Relaxed crystal structures

Zr3As2Se (Immm), relaxed in r2SCAN:
{"group": "Immm", "cell": {"a": 3.888, "b": 11.704, "c": 5.436}, "sites": [["Se", "2a", 0, 0, 0], ["As", "4g", 0, 0.3392, 0], ["Zr", "2c", 0.5, 0.5, 0], ["Zr", "4h", 0, 0.3156, 0.5]]}

ZrSbAs (P4/nmm), relaxed in r2SCAN:
{"group": "P4/nmm", "origin": 2, "cell": {"a": 4.007, "c": 8.372}, "sites": [["Zr", "2c", 0.25, 0.25, 0.2894], ["Sb", "2a", 0.75, 0.25, 0], ["As", "2c", 0.25, 0.25, 0.6214]]}

ZrSb2 (P4/nmm), no spin, relaxed in r2SCAN:
{"group": "P4/nmm", "origin": 2, "cell": {"a": 4.135, "c": 8.641}, "sites": [["Zr", "2c", 0.25, 0.25, 0.2638], ["Sb", "2a", 0.75, 0.25, 0], ["Sb", "2c", 0.25, 0.25, 0.6172]]}

Zr3As2S (R-3m), relaxed in r2SCAN:
{"group": "R-3m", "cell": {"a": 3.738, "c": 29.09}, "sites": [["Zr", "3a", 0, 0, 0], ["Zr", "6c", 0, 0, 0.1193], ["As", "6c", 0, 0, 0.2747], ["S", "3b", 0, 0, 0.5]]}
